Relaxed structures from a DFT study of the Rh2Si-terminated MnP-type RhSi(101) / 7 atomic planes of N-terminated rock-salt TiN(111) / Rh2Si-terminated MnP-type RhSi(101) junction

They can include metastable forms and reference structures, such as a clean host or a free molecule. Learned potentials proposed many of the starting structures, and made any amorphous part.

The stack (N56Rh92Si92Ti42), relaxed in r2SCAN under constraints:
282
Lattice="10.4354 0 0 2.9804 10.1425 0 0 0 46" pbc="T T F"
Rh 2.953 1.134 6.5
Rh 7.256 2.411 6.523
Rh 1.089 3.67 6.5
Rh 5.392 4.946 6.523
Rh 9.66 6.205 6.5
Rh 3.529 7.482 6.523
Rh 7.797 8.741 6.5
Rh 12.1 10.017 6.523
Si 6.734 0.059 6.742
Si 4.87 2.595 6.742
Si 3.007 5.13 6.742
Si 11.578 7.666 6.742
Si 9.646 2.248 7.233
Si 7.782 4.783 7.233
Si 5.918 7.319 7.233
Si 4.055 9.855 7.233
Si 1.649 2.128 8.266
Si 10.22 4.663 8.266
Si 8.356 7.199 8.266
Si 6.493 9.735 8.266
Si 6.424 1.781 8.757
Si 4.56 4.317 8.757
Si 2.697 6.852 8.757
Si 11.268 9.388 8.757
Rh 10.206 0.706 9
Rh 4.038 1.965 8.977
Rh 8.342 3.241 9
Rh 2.174 4.501 8.977
Rh 6.478 5.777 9
Rh 10.746 7.036 8.977
Rh 4.614 8.313 9
Rh 8.882 9.572 8.977
Rh 7.715 0.798 10.664
Rh 1.583 2.075 10.686
Rh 5.851 3.334 10.664
Rh 10.155 4.611 10.686
Rh 3.988 5.87 10.664
Rh 8.291 7.146 10.686
Rh 12.559 8.405 10.664
Rh 6.428 9.682 10.686
Si 9.633 2.259 10.906
Si 7.769 4.795 10.906
Si 5.905 7.33 10.906
Si 4.042 9.866 10.906
Si 3.973 1.912 11.397
Si 2.109 4.448 11.397
Si 10.681 6.983 11.397
Si 8.817 9.519 11.397
Si 6.391 1.774 12.4
Si 4.506 4.307 12.416
Si 11.275 9.41 12.442
Si 2.712 6.885 12.475
Si 9.344 4.013 12.944
Si 7.493 6.512 12.94
Si 5.583 9.024 12.933
Si 0.727 1.475 13.005
Rh 4.505 0.35 13.123
Rh 8.769 1.66 13.111
Rh 6.921 4.168 13.1
Rh 5.079 6.662 13.121
Rh 3.206 9.244 13.144
Rh 2.616 2.923 13.175
Rh 11.297 5.503 13.187
Rh 9.433 7.95 13.155
Rh 6.931 8.099 14.743
Rh 2.093 0.454 14.82
Rh 6.31 1.641 14.8
Rh 10.564 3.132 14.816
Rh 4.408 4.31 14.814
Rh 8.915 5.511 14.79
Rh 11.23 9.35 14.891
Si 8.798 9.546 14.908
Si 4.004 1.909 14.954
Si 2.033 4.536 15.136
Rh 2.648 6.875 15.109
Si 10.732 7.003 15.068
Si 8.67 1.933 15.433
Si 6.724 4.304 15.396
Si 5.259 6.367 15.458
Si 3.1 9.34 15.502
Rh 2.571 2.778 16.602
Rh 9.368 8.081 16.719
Rh 4.775 8.189 16.665
Rh 7.209 6.092 16.849
Si 9.132 4.42 16.881
Si 7.113 0.215 17.017
Rh 9.48 0.612 17.027
Rh 7.19 2.852 17.038
Si 1.531 0.682 17.105
Si 7.074 8.495 17.085
Si 4.674 3.141 17.593
Si 2.774 7.432 17.743
N 9.706 4.563 18.543
N 2.027 6.13 18.664
N 4.429 7.456 18.713
N 9.819 7.513 18.74
N 12.548 8.81 18.679
N 7.227 8.978 18.723
N 1.765 0.257 18.762
N 6.942 0.257 18.771
N 9.659 1.634 18.837
N 4.457 1.791 18.772
N 1.893 3.122 18.751
N 4.536 4.463 18.775
N 7.105 6.007 18.858
N 7.051 3.121 18.984
Ti 11.485 4.627 19.512
Ti 8.795 3.109 19.747
Ti 8.854 6.095 19.671
Ti 6.19 7.48 19.711
Ti 8.719 0.22 19.806
Ti 3.495 0.336 19.795
Ti 0.914 1.759 19.833
Ti 3.696 5.942 19.834
Ti 11.444 7.508 19.831
Ti 8.968 8.938 19.762
Ti 6.143 1.684 19.918
Ti 6.248 4.608 19.886
Ti 3.758 8.968 19.924
Ti 3.516 3.138 19.961
N 10.611 6.021 21.014
N 8.06 7.496 21.047
N 5.199 0.248 21.088
N 10.42 0.241 21.127
N 2.632 1.68 21.122
N 7.893 1.68 21.14
N 10.513 3.172 21.062
N 2.71 4.61 21.082
N 7.986 4.584 21.111
N 5.386 6.044 21.091
N 2.856 7.492 21.128
N 5.514 8.935 21.079
N 10.75 8.943 21.085
N 5.319 3.134 21.19
Ti 9.695 4.628 22.244
Ti 7.239 8.959 22.248
Ti 6.915 0.22 22.314
Ti 1.715 0.264 22.341
Ti 9.593 1.645 22.347
Ti 1.814 3.163 22.286
Ti 1.916 6.055 22.273
Ti 7.138 6.081 22.295
Ti 9.831 7.526 22.302
Ti 4.377 1.694 22.386
Ti 7.05 3.118 22.426
Ti 4.475 4.578 22.367
Ti 4.607 7.478 22.353
Ti 12.493 8.936 22.388
N 8.758 3.158 23.545
N 11.412 4.621 23.476
N 3.664 6.063 23.537
N 8.851 6.055 23.488
N 6.3 7.497 23.505
N 8.976 8.959 23.516
N 3.465 0.241 23.559
N 8.678 0.247 23.589
N 0.913 1.691 23.585
N 6.145 1.733 23.623
N 3.579 3.137 23.573
N 6.221 4.566 23.597
N 11.528 7.491 23.56
N 3.781 8.954 23.61
Ti 2.766 4.606 24.696
Ti 8.004 7.477 24.655
Ti 5.29 0.276 24.756
Ti 2.623 1.805 24.83
Ti 10.494 3.142 24.767
Ti 5.384 5.975 24.833
Ti 10.557 6.11 24.818
Ti 5.539 8.909 24.762
Ti 10.749 8.96 24.835
Ti 7.932 4.615 24.945
Ti 2.8 7.411 24.856
Ti 0.151 0.256 25.043
Ti 7.891 1.644 24.962
Ti 5.274 3.13 25.143
N 9.688 4.63 25.69
N 9.636 1.729 25.802
N 7.082 6.111 25.77
N 9.663 7.545 25.849
N 6.939 0.228 25.9
N 1.772 3.28 25.885
N 4.402 4.618 25.899
N 1.827 5.961 25.893
N 4.537 7.482 25.905
N 12.453 8.892 25.935
N 1.952 0.273 25.985
N 4.302 1.642 25.977
N 7.038 3.162 26.129
N 7.373 9.136 26.12
Si 3.578 0.389 26.985
Si 1.631 4.604 27.073
Si 8.701 8.316 27.115
Rh 9.559 4.747 27.646
Si 4.773 7.008 27.555
Si 12.613 9.299 27.593
Rh 9.546 1.516 27.794
Si 7.535 3.308 27.837
Rh 7.158 6.71 27.754
Rh 3.771 4.879 28.032
Rh 4.515 9.564 27.981
Rh 10.248 9.804 27.961
Si 6.227 8.404 29.147
Si 1.026 1.235 29.218
Si 9.978 3.286 29.29
Si 8.243 5.636 29.345
Rh 3.614 0.798 29.503
Si 4.277 3.102 29.522
Si 10.973 8.085 29.639
Si 5.954 0.547 29.668
Si 2.383 5.704 29.711
Rh 8.589 8.229 29.735
Rh 6.232 4.442 29.817
Rh 7.847 2.046 29.892
Rh 1.876 3.323 29.861
Rh 4.277 7.13 29.879
Rh 12.822 9.59 29.921
Rh 10.538 5.792 29.97
Rh 1.254 0.909 31.55
Rh 5.448 2.095 31.479
Rh 3.734 4.644 31.503
Rh 6.143 8.488 31.514
Rh 10.337 9.698 31.489
Rh 9.835 3.383 31.6
Rh 8.002 5.906 31.604
Rh 12.275 7.228 31.56
Si 9.263 1.038 31.719
Si 7.423 3.547 31.729
Si 5.615 6.1 31.682
Si 3.745 8.689 31.742
Si 3.622 0.689 32.204
Si 8.489 8.298 32.226
Si 1.827 3.26 32.256
Si 10.396 5.789 32.307
Si 6.095 0.582 33.281
Si 4.231 3.117 33.281
Si 2.367 5.653 33.281
Si 10.939 8.188 33.281
Si 0.435 0.235 33.771
Si 9.006 2.77 33.771
Si 7.143 5.306 33.771
Si 5.279 7.842 33.771
Rh 8.484 0.419 33.991
Rh 2.353 1.695 34.014
Rh 6.621 2.954 33.991
Rh 10.924 4.231 34.014
Rh 4.757 5.49 33.991
Rh 9.06 6.767 34.014
Rh 2.893 8.026 33.991
Rh 7.197 9.302 34.014
Rh 6.029 0.529 35.701
Rh 10.297 1.788 35.678
Rh 4.166 3.064 35.701
Rh 8.434 4.323 35.678
Rh 2.302 5.6 35.701
Rh 6.57 6.859 35.678
Rh 10.874 8.136 35.701
Rh 4.706 9.395 35.678
Si 3.644 0.713 35.92
Si 1.78 3.248 35.92
Si 10.352 5.784 35.92
Si 8.488 8.32 35.92
Si 8.419 0.366 36.411
Si 6.555 2.902 36.411
Si 4.692 5.437 36.411
Si 2.828 7.973 36.411
Si 0.422 0.246 37.445
Si 8.993 2.782 37.445
Si 7.13 5.317 37.445
Si 5.266 7.853 37.445
Si 3.334 2.435 37.935
Si 1.47 4.97 37.935
Si 10.041 7.506 37.935
Si 8.178 10.042 37.935
Rh 2.811 0.083 38.155
Rh 7.115 1.36 38.178
Rh 0.948 2.619 38.155
Rh 5.251 3.895 38.178
Rh 9.519 5.154 38.155
Rh 3.388 6.431 38.178
Rh 7.656 7.69 38.155
Rh 11.959 8.966 38.178

The stack (N56Rh93Si93Ti42), relaxed in r2SCAN under constraints:
284
Lattice="10.4354 0 0 2.9804 10.1425 0 0 0 46" pbc="T T F"
Rh 9.858 0.877 6.5
Rh 3.726 2.154 6.523
Rh 7.994 3.413 6.5
Rh 1.862 4.689 6.523
Rh 6.13 5.949 6.5
Rh 10.434 7.225 6.523
Rh 4.267 8.484 6.5
Rh 8.57 9.761 6.523
Si 1.34 2.338 6.742
Si 9.912 4.873 6.742
Si 8.048 7.409 6.742
Si 6.184 9.945 6.742
Si 6.116 1.991 7.233
Si 4.252 4.527 7.233
Si 2.388 7.062 7.233
Si 10.96 9.598 7.233
Si 8.554 1.871 8.266
Si 6.69 4.407 8.266
Si 4.826 6.942 8.266
Si 2.963 9.478 8.266
Si 2.894 1.524 8.757
Si 11.466 4.06 8.757
Si 9.602 6.595 8.757
Si 7.738 9.131 8.757
Rh 6.675 0.449 9
Rh 0.508 1.708 8.977
Rh 4.812 2.985 9
Rh 9.08 4.244 8.977
Rh 2.948 5.52 9
Rh 7.216 6.779 8.977
Rh 11.52 8.056 9
Rh 5.352 9.315 8.977
Rh 4.185 0.542 10.664
Rh 8.489 1.818 10.686
Rh 2.321 3.077 10.664
Rh 6.625 4.354 10.686
Rh 10.893 5.613 10.664
Rh 4.761 6.889 10.686
Rh 9.029 8.148 10.664
Rh 2.897 9.425 10.686
Si 6.103 2.002 10.906
Si 4.239 4.538 10.906
Si 2.375 7.073 10.906
Si 10.947 9.609 10.906
Si 10.878 1.655 11.397
Si 9.015 4.191 11.397
Si 7.151 6.727 11.397
Si 5.287 9.262 11.397
Si 2.863 1.522 12.393
Si 11.418 4.053 12.411
Si 9.621 6.603 12.409
Si 7.769 9.183 12.411
Si 3.955 6.293 12.949
Si 7.596 1.202 12.982
Si 5.833 3.779 12.985
Si 12.511 8.716 13.008
Rh 0.974 0.034 13.146
Rh 5.233 1.476 13.129
Rh 3.407 3.914 13.106
Rh 5.861 7.774 13.139
Rh 10.141 8.955 13.145
Rh 9.448 2.704 13.183
Rh 7.768 5.162 13.161
Rh 12.038 6.364 13.157
Rh 5.327 5.398 14.72
Rh 8.927 0.21 14.843
Rh 2.729 1.472 14.76
Si 10.851 1.661 14.775
Rh 9.625 6.46 14.796
Si 7.298 6.85 14.82
Rh 7.797 9.19 14.815
Rh 11.331 4.061 14.861
Rh 3.377 7.75 14.945
Si 5.26 9.245 14.926
Rh 6.924 2.947 15.046
Si 8.918 4.181 15.242
Si 3.273 4.08 15.397
Si 5.005 1.623 15.458
Si 10.163 8.849 15.52
Si 12.063 6.264 15.639
Rh 9.793 2.283 16.704
Rh 6.161 0.392 16.949
Si 6.084 4.339 17.03
Rh 3.883 5.595 17.006
Rh 6.475 6.726 17.009
Rh 6.196 9.794 16.979
Rh 3.523 2.534 17.111
Si 8.545 0.342 17.209
Si 1.4 3.737 17.22
Si 8.75 5.853 17.154
Rh 10.659 7.278 17.181
Si 4.385 8.106 17.162
Si 1.453 1.221 17.289
Si 8.285 8.39 17.323
N 6.314 4.002 18.783
N 3.865 8.367 18.836
N 11.761 9.842 18.805
N 6.229 1.1 18.925
N 8.922 2.562 18.898
N 11.564 4.048 18.893
N 8.952 5.441 18.853
N 8.984 8.341 18.938
N 1.041 1.114 18.982
N 3.748 5.476 19.017
N 11.632 6.947 18.969
N 3.651 2.57 19.079
N 6.434 6.933 19.064
N 6.505 9.762 19.054
Ti 7.211 2.533 19.801
Ti 4.526 1.053 19.877
Ti 4.61 3.983 19.917
Ti 9.796 3.982 19.894
Ti 4.714 6.863 19.936
Ti 12.592 8.338 19.89
Ti 9.729 1.124 19.982
Ti 2.058 5.479 19.951
Ti 7.247 5.452 19.996
Ti 9.946 6.897 19.966
Ti 4.846 9.782 20.012
Ti 10.024 9.797 19.966
Ti 1.967 2.547 20.067
Ti 7.329 8.326 20.135
N 7.956 1.112 21.212
N 10.626 2.555 21.249
N 8.062 3.994 21.217
N 10.714 5.448 21.23
N 2.959 6.925 21.245
N 10.824 8.364 21.228
N 3.053 9.801 21.247
N 2.728 1.091 21.31
N 5.416 2.555 21.258
N 2.852 4.015 21.279
N 5.515 5.44 21.272
N 8.165 6.882 21.298
N 5.591 8.333 21.33
N 8.267 9.806 21.292
Ti 6.234 1.079 22.444
Ti 11.519 4.006 22.449
Ti 11.749 9.78 22.446
Ti 0.959 1.102 22.541
Ti 3.658 2.528 22.511
Ti 8.873 2.555 22.463
Ti 6.334 3.97 22.467
Ti 3.776 5.443 22.454
Ti 8.984 5.462 22.498
Ti 11.65 6.919 22.45
Ti 9.101 8.325 22.516
Ti 3.866 8.361 22.499
Ti 6.526 9.813 22.541
Ti 6.441 6.911 22.59
N 2.041 5.441 23.636
N 4.49 1.098 23.736
N 9.691 1.102 23.714
N 1.926 2.547 23.72
N 7.139 2.539 23.689
N 4.627 3.974 23.69
N 9.801 3.981 23.69
N 4.72 6.894 23.72
N 9.879 6.91 23.723
N 12.558 8.343 23.697
N 10.025 9.784 23.68
N 7.252 5.458 23.755
N 7.355 8.315 23.802
N 4.793 9.797 23.763
Ti 10.685 5.454 24.838
Ti 7.987 1.123 24.896
Ti 2.86 3.99 24.929
Ti 5.457 2.515 25.033
Ti 10.661 2.636 25.027
Ti 8.09 4.072 24.979
Ti 2.971 6.916 24.953
Ti 10.874 8.27 24.964
Ti 2.97 9.781 24.996
Ti 8.175 9.804 24.974
Ti 2.715 1.09 25.067
Ti 5.526 5.403 25.059
Ti 5.577 8.382 25.154
Ti 8.212 6.937 25.322
N 3.781 5.42 25.834
N 3.674 2.555 26.048
N 6.396 3.932 25.986
N 11.607 4.093 26.046
N 11.696 6.768 26.04
N 3.83 8.321 25.963
N 6.299 0.972 26.124
N 0.961 1.127 26.082
N 8.929 2.56 26.054
N 9.062 5.426 26.067
N 6.552 9.811 26.075
N 11.607 9.762 26.09
N 9.199 8.432 26.153
N 6.44 6.86 26.284
Si 9.954 9.74 27.05
Si 11.812 5.452 27.23
Si 0.798 0.624 27.714
Si 8.68 2.985 27.712
Si 3.823 2.517 27.809
Rh 6.199 2.894 27.785
Rh 3.9 5.161 27.779
Si 5.876 6.698 27.952
Rh 3.933 8.372 27.969
Rh 3.096 0.237 28.093
Rh 8.937 0.339 28.157
Rh 9.716 5.077 28.221
Si 7.265 1.488 29.318
Si 5.386 4.225 29.37
Si 3.447 6.601 29.43
Si 12.411 8.656 29.352
Si 9.184 6.841 29.685
Rh 9.801 9.172 29.737
Si 7.449 9.307 29.751
Rh 4.96 1.511 29.923
Si 2.526 1.697 29.905
Si 11.151 4.199 29.861
Rh 9.242 2.745 29.994
Rh 3.021 3.935 30.01
Rh 7.267 5.452 29.983
Rh 11.561 6.599 29.995
Rh 5.628 7.823 30.034
Rh 0.669 0.246 30.067
Rh 9.759 5.222 31.634
Rh 8.01 7.802 31.634
Rh 3.165 0.112 31.662
Rh 7.372 1.405 31.673
Rh 1.216 2.647 31.691
Rh 5.482 3.968 31.7
Rh 3.633 6.465 31.721
Rh 12.233 8.952 31.693
Si 7.873 3.776 31.806
Si 9.751 1.175 31.879
Si 6.057 6.317 31.873
Si 4.208 8.812 31.88
Si 9.863 9.185 32.339
Si 5.007 1.57 32.374
Si 3.103 4.073 32.413
Si 11.653 6.604 32.397
Si 2.55 1.677 33.418
Si 11.122 4.212 33.418
Si 9.258 6.748 33.418
Si 7.394 9.284 33.418
Si 8.21 2.024 33.909
Si 6.346 4.559 33.909
Si 4.482 7.095 33.909
Si 13.054 9.631 33.909
Rh 10.596 1.84 34.128
Rh 8.732 4.375 34.128
Rh 6.868 6.911 34.128
Rh 5.005 9.447 34.128
Rh 6.292 0.563 34.151
Rh 4.428 3.099 34.151
Rh 2.565 5.634 34.151
Rh 11.136 8.17 34.151
Rh 8.783 0.471 35.815
Rh 2.615 1.73 35.838
Rh 6.919 3.006 35.815
Rh 11.187 4.265 35.838
Rh 5.055 5.542 35.815
Rh 9.323 6.801 35.838
Rh 3.191 8.077 35.815
Rh 7.459 9.337 35.838
Si 5.001 1.546 36.058
Si 3.137 4.081 36.058
Si 11.709 6.617 36.058
Si 9.845 9.153 36.058
Si 10.661 1.893 36.548
Si 8.797 4.428 36.548
Si 6.933 6.964 36.548
Si 5.07 9.499 36.548
Si 8.223 2.013 37.582
Si 6.359 4.548 37.582
Si 4.495 7.084 37.582
Si 13.067 9.619 37.582
Si 3.447 2.359 38.072
Si 1.584 4.895 38.072
Si 10.155 7.431 38.072
Si 8.291 9.966 38.072
Rh 1.53 0.899 38.315
Rh 5.833 2.175 38.292
Rh 10.101 3.434 38.315
Rh 3.969 4.711 38.292
Rh 8.237 5.97 38.315
Rh 12.541 7.247 38.292
Rh 6.374 8.506 38.315
Rh 10.677 9.782 38.292

The stack (N56Rh93Si93Ti42), relaxed in r2SCAN under constraints:
284
Lattice="10.4354 0 0 2.9804 10.1425 0 0 0 46" pbc="T T F"
Rh 9.858 0.877 6.5
Rh 3.726 2.154 6.523
Rh 7.994 3.413 6.5
Rh 1.862 4.689 6.523
Rh 6.13 5.949 6.5
Rh 10.434 7.225 6.523
Rh 4.267 8.484 6.5
Rh 8.57 9.761 6.523
Si 1.34 2.338 6.742
Si 9.912 4.873 6.742
Si 8.048 7.409 6.742
Si 6.184 9.945 6.742
Si 6.116 1.991 7.233
Si 4.252 4.527 7.233
Si 2.388 7.062 7.233
Si 10.96 9.598 7.233
Si 8.554 1.871 8.266
Si 6.69 4.407 8.266
Si 4.826 6.942 8.266
Si 2.963 9.478 8.266
Si 2.894 1.524 8.757
Si 11.466 4.06 8.757
Si 9.602 6.595 8.757
Si 7.738 9.131 8.757
Rh 6.675 0.449 9
Rh 0.508 1.708 8.977
Rh 4.812 2.985 9
Rh 9.08 4.244 8.977
Rh 2.948 5.52 9
Rh 7.216 6.779 8.977
Rh 11.52 8.056 9
Rh 5.352 9.315 8.977
Rh 4.185 0.542 10.664
Rh 8.489 1.818 10.686
Rh 2.321 3.077 10.664
Rh 6.625 4.354 10.686
Rh 10.893 5.613 10.664
Rh 4.761 6.889 10.686
Rh 9.029 8.148 10.664
Rh 2.897 9.425 10.686
Si 6.103 2.002 10.906
Si 4.239 4.538 10.906
Si 2.375 7.073 10.906
Si 10.947 9.609 10.906
Si 10.878 1.655 11.397
Si 9.015 4.191 11.397
Si 7.151 6.727 11.397
Si 5.287 9.262 11.397
Si 2.876 1.538 12.391
Si 11.418 4.061 12.411
Si 9.615 6.592 12.429
Si 7.781 9.182 12.426
Si 3.942 6.302 12.939
Si 7.599 1.163 13.006
Si 5.825 3.763 12.991
Si 12.523 8.728 13.003
Rh 0.97 0.078 13.135
Rh 3.399 3.938 13.086
Rh 5.858 7.771 13.121
Rh 5.243 1.475 13.169
Rh 9.46 2.68 13.175
Rh 7.768 5.141 13.163
Rh 12.01 6.38 13.158
Rh 10.146 8.907 13.163
Rh 2.722 1.591 14.743
Rh 5.318 5.385 14.708
Rh 8.959 0.18 14.83
Si 10.837 1.657 14.818
Si 7.303 6.831 14.794
Rh 7.779 9.134 14.8
Rh 11.328 4.061 14.877
Rh 9.613 6.398 14.882
Rh 3.402 7.778 14.902
Si 5.271 9.292 14.864
Rh 6.903 2.943 15.094
Si 8.917 4.132 15.166
Si 3.295 4.112 15.372
Si 5.016 1.513 15.547
Si 12.119 6.279 15.618
Si 10.105 8.88 15.556
Rh 9.735 2.319 16.723
Rh 6.441 6.678 16.929
Rh 6.116 9.931 16.874
Si 6.062 4.298 17.027
Rh 3.848 5.667 16.994
Rh 6.03 0.202 17.068
Rh 3.534 2.642 17.115
Rh 10.806 7.349 17.144
Si 4.377 8.174 17.143
Si 8.459 0.333 17.199
Si 1.367 3.733 17.218
Si 8.81 6.095 17.201
Si 1.413 1.271 17.301
Si 7.531 8.483 18.069
N 6.385 4.064 18.779
N 11.812 9.899 18.816
N 8.986 2.617 18.934
N 11.603 4.095 18.891
N 8.989 5.532 18.857
N 3.965 8.422 18.854
N 1.11 1.136 19.005
N 6.307 1.147 18.98
N 3.857 5.537 19.009
N 11.685 6.985 18.978
N 6.596 7.092 19
N 9.047 8.371 18.954
N 6.652 9.765 19.009
N 3.754 2.591 19.085
Ti 8.094 4.06 19.846
Ti 5.494 2.648 19.944
Ti 2.924 4.097 19.925
Ti 5.544 5.602 19.913
Ti 10.764 5.564 19.937
Ti 2.937 6.999 19.907
Ti 10.834 8.44 19.938
Ti 3.071 9.864 19.928
Ti 8.014 1.242 19.998
Ti 10.607 2.626 19.98
Ti 2.865 1.15 20.054
Ti 8.415 9.971 20.085
Ti 8.253 6.937 20.216
Ti 5.644 8.418 20.178
N 9.768 1.185 21.249
N 12.627 8.436 21.228
N 4.552 1.191 21.313
N 1.982 2.639 21.269
N 7.211 2.663 21.252
N 4.677 4.095 21.266
N 9.866 4.097 21.258
N 2.083 5.525 21.25
N 7.307 5.501 21.293
N 4.751 6.971 21.28
N 9.977 6.978 21.286
N 4.846 9.879 21.313
N 10.101 9.884 21.296
N 7.406 8.426 21.368
Ti 3.835 5.56 22.438
Ti 1.07 1.178 22.503
Ti 6.256 1.224 22.512
Ti 3.726 2.641 22.519
Ti 8.945 2.638 22.519
Ti 6.418 4.093 22.502
Ti 11.634 4.085 22.477
Ti 11.654 7.012 22.457
Ti 3.944 8.413 22.528
Ti 9.13 8.408 22.526
Ti 6.632 9.888 22.546
Ti 11.826 9.902 22.466
Ti 9.083 5.511 22.567
Ti 6.474 6.971 22.582
N 8.012 1.228 23.718
N 10.668 2.662 23.728
N 2.892 4.105 23.676
N 5.553 5.529 23.734
N 2.995 6.981 23.705
N 5.665 8.428 23.748
N 10.888 8.425 23.711
N 3.115 9.881 23.72
N 8.314 9.915 23.733
N 2.829 1.194 23.751
N 5.484 2.649 23.768
N 8.119 4.078 23.796
N 10.768 5.539 23.751
N 8.251 6.995 23.776
Ti 4.643 4.089 24.912
Ti 2.045 5.564 24.878
Ti 4.836 9.886 24.934
Ti 10.132 9.908 24.887
Ti 9.795 1.16 25.01
Ti 1.918 2.569 24.955
Ti 7.399 8.445 25.031
Ti 12.641 8.456 25.026
Ti 4.49 1.29 25.103
Ti 9.915 4.106 25.14
Ti 7.388 5.547 25.067
Ti 4.775 6.888 25.131
Ti 7.149 2.61 25.162
Ti 9.937 7.04 25.154
N 11.742 9.904 25.901
N 1.07 1.19 26.017
N 6.475 7.03 25.988
N 3.948 8.418 25.98
N 8.859 2.599 26.138
N 3.627 2.78 26.115
N 1.275 4.115 26.109
N 3.707 5.445 26.092
N 9.085 5.572 26.067
N 11.703 6.997 26.111
N 9.147 8.563 26.102
N 6.229 1.115 26.153
N 6.321 4.122 26.178
N 6.885 9.968 26.342
Si 2.843 4.051 27.062
Si 8.576 9.889 27.132
Rh 2.28 0.087 27.729
Si 3.932 8.322 27.745
Rh 12.474 9.795 27.741
Si 9.077 2.05 27.785
Si 6.449 4.838 27.774
Si 12.027 7.346 27.79
Rh 11.276 2.912 28.014
Rh 6.292 7.219 27.979
Rh 8.728 5.447 28.071
Rh 3.835 5.964 28.168
Si 10.576 4.664 29.279
Si 8.309 7.299 29.278
Si 6.637 9.428 29.341
Si 2.126 1.684 29.409
Rh 9.012 9.597 29.618
Si 6.751 1.751 29.727
Si 4.914 4.053 29.685
Si 11.438 9.335 29.673
Rh 8.688 3.075 29.843
Rh 10.77 7.042 29.817
Rh 2.574 4.097 29.909
Rh 10.54 0.624 29.995
Rh 4.396 1.718 30.001
Rh 6.808 5.458 30.102
Si 2.635 6.484 30.106
Rh 4.737 8.091 30.1
Rh 7.954 0.676 31.558
Rh 10.461 4.47 31.619
Rh 4.302 5.595 31.605
Rh 12.701 8.327 31.583
Rh 1.907 1.898 31.723
Rh 6.186 3.17 31.65
Rh 8.542 7.101 31.655
Rh 6.705 9.486 31.685
Si 9.924 2.098 31.792
Si 6.146 7.123 31.815
Si 4.271 9.698 31.825
Si 8.096 4.667 31.883
Si 2.389 4.266 32.346
Si 10.903 6.85 32.342
Si 9.084 9.394 32.314
Si 4.278 1.755 32.361
Si 6.683 1.644 33.385
Si 4.819 4.18 33.385
Si 2.956 6.716 33.385
Si 11.527 9.251 33.385
Si 1.023 1.297 33.875
Si 9.595 3.833 33.875
Si 7.731 6.369 33.875
Si 5.867 8.904 33.875
Rh 4.805 0.222 34.118
Rh 9.073 1.482 34.095
Rh 2.941 2.758 34.118
Rh 7.209 4.017 34.095
Rh 11.513 5.294 34.118
Rh 5.345 6.553 34.095
Rh 9.649 7.829 34.118
Rh 3.482 9.088 34.095
Rh 2.314 0.315 35.782
Rh 6.618 1.591 35.805
Rh 10.886 2.851 35.782
Rh 4.754 4.127 35.805
Rh 9.022 5.386 35.782
Rh 2.891 6.663 35.805
Rh 7.159 7.922 35.782
Rh 11.462 9.198 35.805
Si 4.232 1.775 36.024
Si 2.368 4.311 36.024
Si 10.94 6.847 36.024
Si 9.076 9.382 36.024
Si 9.008 1.429 36.515
Si 7.144 3.964 36.515
Si 5.28 6.5 36.515
Si 3.417 9.036 36.515
Si 1.01 1.309 37.549
Si 9.582 3.844 37.549
Si 7.718 6.38 37.549
Si 5.855 8.915 37.549
Si 5.786 0.962 38.039
Si 3.922 3.497 38.039
Si 2.058 6.033 38.039
Si 10.63 8.569 38.039
Rh 3.4 1.146 38.259
Rh 7.704 2.422 38.282
Rh 1.536 3.681 38.259
Rh 5.84 4.958 38.282
Rh 10.108 6.217 38.259
Rh 3.976 7.494 38.282
Rh 8.244 8.753 38.259
Rh 12.548 10.029 38.282
